Relaxed structures: CoZr on amorphous ZrO2

The learned potential PET-MAD made the oxide and the electrode by melting and quenching. DFT then relaxed the atoms toward forces of 0.1 eV/Å.

A periodic stack of oxide and electrode (Co36O84Zr77), relaxed in r2SCAN:
197
Lattice="10.5 0 0 0 10.5 0 0 0 24.892" pbc="T T T"
Zr 2.124 2.793 0.018
Zr 2.057 7.838 0.298
Zr 9.85 0.167 0.527
Zr 7.525 3.366 0.505
Zr 9.849 5.809 0.549
O 3.577 1.421 0.792
O 6.149 10.369 0.752
O 3.231 4.206 0.861
O 0.889 9.483 1.07
O 0.914 1.556 1.211
O 0.753 4.106 1.235
O 3.433 9.149 1.154
O 3.59 6.612 1.334
O 8.819 1.812 1.384
O 5.906 4.724 1.524
O 6.201 7.638 1.463
O 0.954 6.707 1.571
O 6.259 2.227 1.698
O 8.606 4.568 1.748
Zr 2.458 0.285 2.074
O 8.97 7.077 2.057
O 8.721 9.793 2.104
Zr 2.207 5.271 2.342
Zr 7.016 0.378 2.486
Zr 7.218 6.136 2.568
Zr 10.27 2.724 2.735
Zr 4.301 8.036 2.785
Zr 5.497 3.313 3.293
O 3.78 1.542 3.405
O 5.599 9.605 3.448
O 3.663 4.247 3.502
Zr 9.332 8.381 3.649
O 2.917 9.521 3.596
O 1.277 1.621 3.684
O 0.867 4.249 3.803
O 7.176 4.374 3.82
O 5.501 6.649 3.76
O 2.789 6.791 3.836
O 6.326 1.564 4.124
O 9.242 1.817 4.275
O 7.901 7.045 4.419
O 0.33 9.596 4.364
O 0.252 7.112 4.57
O 7.95 9.673 4.614
Zr 2.609 2.9 4.78
Zr 4.26 0.187 4.912
O 4.255 8.319 5.273
Zr 6.364 8.327 5.316
Zr 1.888 8.359 5.258
Zr 4.123 5.971 5.355
Zr 0.359 0.794 5.517
O 5.281 4.197 5.52
Zr 0.578 5.442 5.598
Zr 7.564 1.015 5.678
O 2.558 4.677 5.85
Zr 7.28 4.91 5.783
O 4.033 2.016 5.91
O 2.417 10.401 5.955
O 1.095 2.615 6.248
O 5.901 10.304 6.223
O 6.066 6.508 6.311
O 7.41 2.919 6.441
O 9.207 5.244 6.404
O 9.243 0.694 6.73
Co 2.3 6.114 7.284
Zr 5.139 3.154 7.491
Co 0.994 7.868 7.954
Zr 2.224 10.371 8.098
Zr 8.562 2.504 8.29
Zr 1.513 3.069 8.327
Zr 9.247 6.101 8.328
Zr 9.691 9.741 8.3
Zr 5.931 6.802 8.393
Zr 5.854 9.961 8.372
Co 3.877 5.112 8.873
Co 3.61 1.666 8.962
Co 1.115 5.467 9.186
Zr 3.105 7.597 9.376
Co 8.006 0.459 9.573
Co 6.16 1.851 9.558
Co 7.883 8.246 9.568
Co 0.053 1.344 9.787
Co 9.875 4.029 9.92
Zr 6.988 4.606 10.027
Co 5.255 8.218 10.632
Zr 4.031 3.408 10.672
Zr 4.033 0.046 10.894
Co 1.997 1.522 10.999
Co 2.357 5.594 11.145
Co 4.821 6.019 11.137
Zr 10.387 6.813 11.101
Zr 1.055 9.623 11.052
Co 8.998 9.675 11.209
Co 6.635 10.126 11.167
Zr 8.623 2.053 11.56
Co 6 1.799 11.884
Zr 1.002 3.647 11.979
Co 8.952 4.862 11.965
Zr 7.209 7.42 11.966
Zr 3.112 7.581 12.615
Zr 6.25 4.396 12.891
Co 3.416 4.844 13.114
Co 2.651 10.159 13.139
Co 7.774 0.009 13.168
Zr 3.724 2.135 13.427
Zr 5.197 9.761 13.638
Zr 0.618 1.129 13.727
Zr 9.743 8.856 13.716
Co 8.659 6.269 13.795
Co 6.63 2.087 14.069
Zr 0.703 6.087 14.143
Co 5.081 6.457 14.072
Zr 9.03 3.566 14.372
Co 1.906 3.495 14.756
Co 1.679 8.649 14.768
Co 8.904 1.02 14.954
Co 4.734 3.985 15.118
Zr 7.169 7.881 15.202
Co 3.07 5.732 15.318
Co 3.859 8.086 15.252
Co 6.748 0.111 15.407
Co 6.929 5.056 15.351
Co 4.826 1.469 15.724
Co 9.877 7.734 15.956
Zr 2.581 0.407 16.057
Co 0.761 4.8 16.33
Co 0.171 9.902 16.432
Zr 6.698 2.664 16.596
Zr 0.152 2.217 16.668
Zr 8.885 5.497 16.777
Zr 5.048 9.612 16.928
Zr 5.219 6.135 16.999
Zr 1.834 7.154 17.079
Zr 8.317 10.278 17.246
Zr 3.334 3.615 17.257
O 3.141 10.259 18.054
O 7.144 1.304 18.394
O 3.558 7.106 18.461
O 5.068 4.634 18.628
O 8.78 4.395 18.811
O 6.282 6.839 18.823
O 0.244 2.579 18.903
Zr 0.564 4.747 18.909
O 0.409 6.805 18.921
O 8.37 9.062 19.03
Zr 1.832 1.188 19.086
O 2.532 4.586 19.051
Zr 10.379 8.717 19.104
O 5.339 9.638 19.131
Zr 8.703 2.293 19.337
Zr 7.038 5.105 19.65
Zr 3.306 8.847 19.598
O 3.639 1.998 19.781
Zr 5.605 1.12 19.867
Zr 4.028 5.743 20.046
O 1.423 9.829 19.965
O 6.7 2.948 20.2
Zr 6.838 8.41 20.197
O 7.95 6.65 20.684
O 6.999 0.01 20.932
O 4.866 7.7 20.854
O 2.458 7.152 21.087
O 1.381 1.721 21.177
O 0.245 4.738 21.192
O 9.039 1.766 21.317
O 5.746 5.188 21.358
O 3.39 9.838 21.432
O 3.176 4.613 21.536
O 10.06 9.396 21.476
Zr 3.116 2.604 21.815
O 5.051 1.694 21.9
O 8.154 4.314 21.898
Zr 1.39 10.332 22.14
Zr 6.311 3.32 22.3
Zr 1.62 5.776 22.328
O 7.364 8.424 22.342
Zr 8.572 10.344 22.285
Zr 9.943 3.284 22.412
Zr 7.4 6.275 22.649
Zr 3.984 8.193 22.617
O 1.458 3.646 23.202
O 10.345 0.781 23.436
O 2.77 1.255 23.359
O 2.094 8.876 23.412
O 4.394 3.395 23.624
O 5.124 9.622 23.559
O 3.172 6.493 23.709
O 5.613 7.028 23.651
O 6.871 1.979 23.82
O 6.588 4.654 23.943
O 0.548 6.485 23.896
Zr 4.961 1.037 24.212
O 9.291 3.865 24.221
O 8.402 9.778 24.264
O 8.281 6.785 24.386
Zr 6.722 8.597 24.632
Zr 4.693 5.29 24.735

A periodic stack of oxide and electrode (Co36O84Zr77), relaxed in r2SCAN:
197
Lattice="10.5 0 0 0 10.5 0 0 0 25.0188" pbc="T T T"
Zr 0.758 0.087 -0.002
Zr 4.064 10.327 0.167
Zr 6.582 5.042 0.295
Zr 6.991 8.148 0.37
Zr 0.39 6.538 0.483
O 7.521 3.174 0.599
O 8.144 10.049 0.622
Zr 3.746 3.022 0.847
O 9.9 1.822 0.915
O 5.486 9.259 0.904
O 1.891 1.988 1.05
O 10.254 4.594 1.273
O 2.434 9.894 1.295
O 5.679 6.59 1.372
O 2.247 7.089 1.518
O 4.661 1.34 1.68
O 7.823 5.252 2.071
O 0.136 10.182 2.123
O 4.085 4.477 2.177
O 7.954 8.036 2.26
Zr 8.693 3.363 2.353
Zr 4.037 6.583 2.527
O 10.393 7.227 2.465
O 7.736 1.49 2.571
Zr 8.485 10.037 2.622
Zr 1.499 8.605 2.751
Zr 1.216 1.46 2.899
Zr 8.652 6.499 3.442
O 3.546 8.413 3.411
Zr 5.725 1.143 3.505
O 10.359 2.737 3.55
O 6.699 9.864 3.659
O 2.71 2.581 3.778
O 5.726 3.138 3.892
O 2.623 5.751 4.002
O 1.772 0.029 4.211
O 8.353 4.082 4.301
O 5.157 5.958 4.304
Zr 3.872 4.173 4.353
O 9.319 10.084 4.503
O 4.236 0.601 4.843
O 1.313 8.26 4.936
O 7.672 7.416 5.027
O 10.074 5.843 5.072
Zr 3.442 9.233 5.247
O 6.975 1.274 5.405
Zr 10.197 3.659 5.464
Zr 7.522 9.643 5.616
Zr 6.821 3.35 5.69
Zr 1.561 6.311 5.743
Zr 2.704 1.793 5.835
O 1.855 4.036 5.942
Zr 0.325 9.989 5.941
O 0.482 1.648 6.047
Zr 5.716 6.922 6.023
O 5.438 9.007 5.995
O 4.528 3.189 6.172
O 3.512 7.314 6.296
O 6.951 5.3 6.541
O 8.733 3.107 6.744
O 9.296 8.799 6.671
O 2.343 10.313 6.705
Zr 8.874 6.782 6.935
Co 7.242 1.097 7.332
Zr 10.061 1.936 8.108
Zr 5.489 9.785 8.127
Zr 1.918 4.104 8.248
Co 0.702 6.326 8.188
Zr 4.795 2.631 8.284
Zr 3.235 6.995 8.421
Co 7.743 3.128 8.508
Co 7.069 7.752 8.584
Zr 8.698 9.674 8.597
Zr 6.522 5.309 8.709
Zr 2.385 0.38 8.805
Co 4.112 4.848 9.474
Co 6.93 1.207 9.566
Zr 9.717 4.97 9.79
Co 5.286 7.403 9.896
Zr 0.786 8.076 10.104
Co 3.694 9.185 10.051
Co 0.103 0.281 10.182
Co 6.362 9.547 10.431
Co 4.52 0.871 10.451
Co 6.229 3.395 10.525
Co 8.783 2.422 10.579
Co 0.657 2.628 10.671
Co 1.733 5.461 10.65
Co 8.531 0.025 11.159
Co 3.194 7.215 11.166
Zr 7.844 7.628 11.225
Zr 3.362 3.101 11.268
Zr 5.208 5.721 11.81
Co 9.888 6.4 11.913
Zr 2.152 0.053 11.961
Zr 6.473 1.403 12.118
Co 10.047 9.119 12.212
Zr 7.972 4.366 12.354
Zr 4.905 8.998 12.48
Zr 0.539 4.364 12.783
Zr 9.813 1.496 13.043
Co 2.989 5.096 13.142
Zr 1.53 7.407 13.071
Co 4.28 1.009 13.412
Co 6.602 7.315 13.702
Zr 7.947 9.509 13.883
Zr 5.202 3.634 14.129
Co 2.915 9.301 14.322
Co 0.499 9.86 14.264
Zr 2.238 2.302 14.405
Zr 9.205 6.515 14.483
Co 6.56 1.374 14.567
Co 7.993 3.421 14.676
Zr 4.122 6.93 14.813
Co 6.825 5.449 15.08
Co 1.384 5.398 15.163
Co 8.757 1.333 15.458
Co 0.971 7.821 15.572
Zr 5.163 10.03 15.616
Co 3.396 4.487 15.713
Co 0.453 1.222 15.89
Co 4.243 1.884 16.005
Zr 10.197 3.724 16.078
Co 7.505 10.255 16.504
Zr 2.326 10.234 16.686
Zr 7.025 7.841 16.782
Zr 9.799 9.272 16.754
Zr 6.392 2.285 16.97
Co 9.848 6.46 17.003
Co 4.178 8.159 17.108
Zr 5.272 5.333 17.24
Zr 2.114 6.758 17.445
Zr 2.565 3.105 17.533
O 0.413 3.335 18.237
O 6.567 4.009 18.207
Zr 0.036 1.314 18.541
O 9.123 5.493 18.638
O 2.024 0.432 18.657
O 2.4 5.048 18.745
O 7.192 8.063 18.909
O 9.867 9.679 18.89
O 6.14 1.593 19.006
Zr 7.467 10.443 19.059
Zr 4.196 0.791 19.415
O 8.685 1.754 19.442
O 4.925 5.881 19.425
O 0.479 7.151 19.442
Zr 4.861 7.931 19.428
O 3.455 2.723 19.491
Zr 0.465 4.966 19.512
Zr 8.788 7.118 19.743
Zr 7.452 3.539 19.946
Zr 1.303 9.24 19.945
O 5.598 9.855 20.04
Zr 3.66 4.554 20.394
O 3.034 7.956 20.508
O 0.47 1.022 20.698
O 7.652 5.505 20.795
O 9.614 3.808 20.87
O 2.853 10.362 21.003
O 5.604 4.038 21.132
O 1.674 4.916 21.2
O 8.143 10.209 21.202
O 6.084 7.854 21.375
O 4.846 1.207 21.612
O 7.412 2.403 21.626
Zr 9.309 1.433 21.712
O 9.336 6.935 21.844
O 0.799 8.816 21.903
Zr 6.043 6.046 22.117
Zr 6.205 9.846 22.134
O 3.995 5.998 22.151
O 3.407 3.35 22.283
Zr 2.731 1.33 22.425
Zr 9.067 4.871 22.496
Zr 2.802 8.406 22.507
Zr 5.59 2.695 22.76
Zr 2.388 5.12 23.097
Zr 9.488 8.499 23.181
O 7.238 4.605 23.284
O 4.576 9.246 23.28
O 7.508 8.866 23.447
O 9.605 0.205 23.504
O 1.152 1.857 23.534
O 9.27 2.841 23.48
O 6.575 1.001 23.626
O 0.277 5.054 23.668
O 2.343 10.14 23.736
O 2.067 6.997 23.778
O 6.251 6.685 24.041
O 4.002 1.631 24.119
O 5.072 3.927 24.56
O 9.019 6.927 24.653
Zr 8.142 1.382 24.8
Zr 0.425 3.27 24.848
O 0.28 8.651 24.827
O 2.31 4.23 24.91

A periodic stack of oxide and electrode (Co36O84Zr77), relaxed in r2SCAN:
197
Lattice="10.5 0 0 0 10.5 0 0 0 24.9722" pbc="T T T"
Zr 8.437 9.724 0.049
Zr 2.061 5.97 0.112
Zr 4.019 8.723 0.209
Zr 7.9 2.968 0.358
O 0.769 1.211 0.518
Zr 2.233 2.71 0.574
O 5.12 6.927 0.782
O 8.621 1.09 0.944
O 6.07 1.986 0.872
O 6.64 4.608 1.124
O 8.239 7.108 1.366
O 2.683 7.468 1.442
O 6.965 9.579 1.432
O 2.854 4.594 1.642
O 9.735 9.33 1.748
O 3.61 1.669 1.842
Zr 4.979 3.744 1.781
O 0.521 5.901 1.765
O 9.12 3.332 1.991
O 4.388 9.227 2.228
Zr 5.534 0.454 2.332
Zr 8.985 5.407 2.33
Zr 10.075 1.448 2.356
Zr 0.717 7.954 2.357
O 1.227 2.785 2.514
Zr 4.389 7.162 2.892
Zr 7.993 8.756 3.014
O 6.412 7.454 3.249
O 5.615 2.517 3.301
O 1.094 0.26 3.387
Zr 1.696 4.769 3.402
O 4.853 5.097 3.414
O 9.538 7.286 3.585
O 6.965 0.007 3.674
Zr 2.639 1.498 3.675
O 2.176 6.755 3.847
O 7.658 5.05 3.941
O 10.313 4.754 3.97
O 4.231 0.466 4.294
O 9.45 1.87 4.355
O 2.964 3.449 4.478
O 9.319 9.746 4.464
O 4.564 7.262 4.944
Zr 5.246 3.551 4.98
Zr 6.605 6.53 5.086
Zr 7.889 0.774 5.328
Zr 8.942 3.951 5.3
O 7.482 8.324 5.533
Zr 0.324 0.237 5.583
O 7.157 2.747 5.641
Zr 9.557 7.898 5.672
O 2.184 1.235 5.802
O 1.069 8.707 5.814
Zr 2.721 7.307 5.91
O 8.65 5.98 6.115
O 0.255 3.358 6.244
O 5.715 5.095 6.229
O 6.126 0.322 6.369
Zr 4.067 0.367 6.408
O 4.452 2.556 6.609
O 2.463 5.315 6.582
O 3.695 8.959 6.72
Zr 2.26 3.275 6.817
Co 9.354 0.187 7.537
Zr 7.115 9.2 7.52
Zr 6.356 1.964 7.954
Zr 9.804 2.809 8.04
Zr 0.562 8.647 8.15
Zr 8.879 6.048 8.234
Zr 5.64 5.329 8.342
Zr 1.959 5.848 8.694
Zr 4.042 8.348 8.727
Zr 1.298 0.839 9.331
Co 1.387 3.339 9.323
Co 6.521 7.429 9.294
Co 7.625 3.872 9.447
Co 8.726 8.46 9.354
Co 6.191 10.097 9.647
Zr 8.463 0.864 9.925
Co 4.045 6.266 10.195
Co 10.478 6.928 10.201
Co 9.934 4.424 10.309
Co 6.019 2.321 10.405
Zr 4.155 0.45 10.456
Zr 3.6 3.577 10.48
Co 10.323 9.662 10.633
Co 5.892 4.799 10.878
Zr 2.013 8.166 11.05
Co 1.686 5.194 11.271
Zr 7.967 6.288 11.305
Co 7.838 9.138 11.344
Co 8.181 2.816 11.559
Zr 5.405 8.238 11.631
Co 6.653 0.613 11.933
Zr 0.802 2.754 11.943
Co 1.335 0.129 12.145
Co 10.246 5.745 12.291
Co 9.892 8.219 12.38
Co 3.269 1.388 12.643
Zr 3.694 5.978 12.75
Zr 9.211 0.558 12.923
Zr 5.6 3.333 12.934
Co 6.239 6.009 13.093
Co 2.991 3.703 13.451
Co 1.279 7.212 13.454
Zr 8.69 3.861 13.665
Zr 7.645 8.394 13.983
Zr 2.795 8.995 14.025
Zr 5.272 0.095 14.074
Co 7.208 1.851 14.103
Co 9.58 6.764 14.284
Co 5.214 7.729 14.309
Zr 0.973 4.771 14.503
Co 0.099 9.335 14.463
Zr 2.054 1.581 14.838
Co 9.964 1.914 14.904
Co 4.493 2.393 15.042
Co 7.474 5.648 14.968
Co 2.951 6.268 15.116
Co 5.115 5.165 15.15
Zr 7.848 0.393 16.019
Co 9.495 5.647 16.228
Co 9.186 8.535 16.182
Zr 6.544 3.298 16.262
Zr 0.974 7.527 16.45
Co 6.223 9.172 16.35
Zr 3.119 4.136 16.473
Zr 4.247 7.779 16.59
Co 2.516 9.793 16.575
Zr 0.239 0.216 16.897
Zr 9.904 3.312 16.893
Zr 4.599 0.638 17.039
Zr 7.321 7.005 17.121
O 8.773 0.675 17.92
O 7.925 3.255 18.063
O 5.354 6.889 18.281
O 2.924 4.985 18.43
O 1.219 7.495 18.654
O 0.202 3.55 18.943
Zr 7.099 1.448 18.992
O 5.129 3.01 18.954
Zr 4.87 5.044 19.017
Zr 9.025 9.29 18.973
O 5.121 0.426 19.123
O 7.678 7.652 19.075
Zr 2.2 9.315 19.093
O 0.378 10.381 19.142
Zr 1.021 5.545 19.194
Zr 5.776 8.865 19.201
Zr 8.76 3.989 19.808
O 7.389 10.122 19.916
O 9.605 5.79 19.983
O 3.878 8.383 19.993
O 6.902 5.143 20.12
O 2.572 0.552 20.314
O 9.169 1.965 20.271
Zr 0.857 1.812 20.368
Zr 4.242 1.753 20.518
O 2.589 3.022 20.464
O 6.725 2.346 20.858
O 9.347 8.419 20.919
O 4.422 5.386 21.004
O 1.897 5.909 21.046
Zr 7.886 6.852 21.004
O 6.251 8.098 21.233
Zr 3.49 7.276 21.703
O 0.576 3.67 21.793
O 1.837 8.48 21.804
O 8.411 3.992 21.88
Zr 6.166 4.201 21.924
O 5.018 0.587 22.101
O 0.182 0.955 22.096
Zr 8.497 1.842 22.235
O 4.389 3.123 22.238
Zr 2.531 4.26 22.156
O 9.124 6.427 22.52
Zr 0.06 7.928 22.485
Zr 6.074 9.465 22.729
O 6.585 5.821 22.958
O 4.466 8.272 23.186
O 7.696 0.251 23.255
Zr 9.93 4.672 23.3
O 3.182 5.91 23.377
O 6.722 2.84 23.475
Zr 1.215 0.264 23.791
O 2.773 1.562 23.816
O 10.1 9.338 23.819
Zr 4.937 1.798 23.934
O 9.356 2.679 23.864
O 0.572 6.476 23.882
O 7.242 8.313 24.03
O 1.402 4.085 24.245
O 2.228 9.263 24.572
O 5.104 10.362 24.653
O 4.129 3.434 24.873
O 8.712 4.978 24.933
Zr 6.94 6.419 24.902

A periodic stack of oxide and electrode (Co36O84Zr77), relaxed in r2SCAN:
197
Lattice="10.5 0 0 0 10.5 0 0 0 25.3277" pbc="T T T"
Zr 7.539 6.205 0.373
Zr 3.874 7.477 0.405
O 2.902 0.342 0.455
O 8.958 2.318 0.627
Zr 10.292 4.029 0.555
O 5.168 9.106 0.562
O 1.462 2.772 0.736
Zr 9.258 9.133 0.701
Zr 6.823 2.377 0.914
O 5.565 6.519 1.129
O 2.121 8.293 1.06
O 0.366 0.048 1.219
O 6.741 4.369 1.501
O 1.136 5.216 1.48
O 7.644 7.984 1.505
O 5.682 0.92 1.733
O 3.626 4.02 1.856
O 8.877 5.619 1.92
O 10.212 7.992 2.049
O 8.26 10.343 1.989
Zr 2.226 10.025 2.224
Zr 6.287 9.593 2.355
Zr 9.704 1.369 2.45
Zr 4.907 5.357 2.647
Zr 1.379 6.85 2.626
O 3.576 7.016 2.566
O 10.168 3.403 2.658
O 7.758 2.225 2.972
Zr 1.895 3.464 2.96
O 1.434 1.29 3.208
Zr 8.062 4.225 3.26
O 4.119 9.885 3.255
Zr 8.65 7.4 3.368
O 6.583 8.113 3.789
O 1.886 8.686 3.797
O 5.986 4.183 3.893
O 2.192 5.218 3.899
O 6.529 0.166 4.338
O 3.592 2.639 4.252
O 0.136 6.713 4.292
O 9.572 0.995 4.409
O 8.046 5.868 4.449
O 4.552 6.079 4.735
Zr 3.685 7.935 4.652
Zr 4.536 0.85 4.776
O 8.882 8.639 4.959
O 0.862 3.33 5.122
Zr 7.796 1.607 5.258
O 8.29 3.546 5.274
Zr 1.005 1.28 5.362
Zr 4.676 4.065 5.494
Zr 1.243 5.221 5.812
Zr 6.946 8.909 5.759
O 4.833 9.147 5.757
O 5.692 2.175 5.913
O 2.926 0.607 5.979
Zr 0.088 8.121 6.021
O 2.195 7.385 6.167
O 0.328 10.097 6.232
Zr 8.059 5.213 6.509
O 3.035 4.485 6.636
O 9.959 6.093 6.618
O 7.001 7.04 6.596
O 7.682 0.194 6.783
O 6.001 4.651 6.969
Co 0.05 2.961 7.133
Zr 9.727 0.318 7.848
Zr 3.02 0.626 8.116
Co 8.132 7.834 8.139
Zr 5.752 6.468 8.317
Zr 2.375 7.571 8.4
Zr 6.246 3.137 8.509
Co 8.978 3.294 8.711
Zr 2.514 4.328 8.69
Zr 10.227 5.853 8.819
Co 10.226 8.551 8.828
Zr 6.792 10.197 8.762
Co 0.911 2.035 8.977
Co 7.716 5.596 9.421
Co 1.509 9.877 9.514
Co 5.107 1.167 9.797
Co 7.928 1.683 10
Co 4.631 4.047 10.09
Co 3.789 6.379 10.09
Zr 8.187 8.121 10.643
Zr 4.157 9.264 10.617
Zr 2.91 1.9 10.786
Co 1.534 5.606 10.802
Co 8.245 3.931 10.874
Zr 10.006 0.34 10.996
Zr 0.222 3.475 11.29
Zr 0.965 7.884 11.263
Co 6.849 10.493 11.291
Zr 6.107 5.956 11.429
Co 9.379 5.901 11.625
Zr 6.068 2.715 11.806
Co 1.95 10.385 12.088
Co 3.259 7.293 12.264
Zr 3.447 4.618 12.359
Co 4.631 0.837 12.515
Co 8.428 1.972 12.47
Co 5.943 8.663 12.522
Co 10.462 1.52 13.318
Zr 8.272 4.371 13.61
Zr 0.679 5.614 13.663
Zr 2.364 2.129 13.786
Zr 0.279 9.318 13.82
Zr 7.054 0.068 13.894
Zr 8.022 7.493 13.851
Zr 3.631 9.648 13.915
Co 5.893 4.858 14.034
Zr 4.855 6.91 14.177
Co 2.062 7.471 14.342
Zr 5.249 2.726 14.785
Co 8.086 2.084 14.958
Co 2.951 4.764 15.047
Co 9.718 0.368 15.296
Zr 10.348 3.067 15.548
Co 10.201 7.444 15.516
Co 1.62 0.724 15.667
Co 6.979 6.373 15.896
Co 9.487 5.285 16.003
Co 8.417 9.017 15.994
Co 4.138 0.89 16.071
Co 3.411 7.386 16.229
Co 6.45 1.181 16.503
Zr 5.885 8.873 16.487
Co 3.108 9.526 16.485
Zr 7.487 3.9 16.925
Zr 4.795 5.377 16.866
Zr 1.439 5.939 16.913
Zr 2.528 2.859 16.963
Zr 0.801 9.094 17.11
Zr 8.904 0.759 17.582
Co 5.306 2.847 17.612
Zr 8.575 7.029 17.749
O 1.694 4.455 18.503
O 5.326 9.047 18.524
O 0.067 10.341 18.54
O 1.561 7.583 18.638
Zr 4.117 0.553 18.709
Zr 10.108 4.072 18.878
O 2.819 2.094 19.032
O 4.47 5.894 19.043
Zr 3.621 7.882 18.987
O 7.908 4.212 19.055
O 9.878 6.144 19.329
O 9.368 2.177 19.359
Zr 3.779 3.83 19.526
O 7.305 7.322 19.486
O 8.042 0.183 19.553
Zr 6.956 2.143 19.845
Zr 6.472 5.473 19.801
O 3.019 9.687 20.05
Zr 6.697 9.262 20.051
O 5.616 0.627 20.188
Zr 10.149 0.564 20.386
Zr 0.595 7.266 20.433
O 5.568 3.652 20.693
O 10.356 9.022 20.892
O 5.011 8.419 21.062
O 10.394 4.102 21.157
O 1.202 1.363 21.264
O 2.742 4.316 21.273
O 2.433 7.244 21.372
O 7.705 5.31 21.709
O 5.178 5.924 21.726
O 7.48 2.516 21.914
O 7.494 8.621 21.995
Zr 3.185 9.29 22.049
O 8.988 0.355 22.072
Zr 1.42 3.071 22.21
O 10.138 6.968 22.312
Zr 9.494 5.156 22.616
Zr 6.219 4.126 22.713
Zr 5.918 7.487 22.677
Zr 3.126 5.751 22.803
Zr 9.347 8.937 22.784
O 4.492 10.349 23.086
O 1.595 9.779 23.298
O 4.289 4.121 23.361
O 1.353 4.803 23.475
O 4.01 7.71 23.529
Zr 8.392 1.669 23.585
O 2.484 2.129 23.739
O 10.323 2.517 23.696
O 6.487 6.019 23.978
O 7.213 3.299 24.279
O 9.667 10.342 24.364
O 8.658 7.894 24.495
Zr 1.183 0.771 24.585
O 9.158 5.154 24.634
O 6.932 0.735 24.712
Zr 4.847 0.434 24.942
O 3.246 5.724 24.965
Zr 3.236 3.612 25.121
O 4.863 2.466 25.291
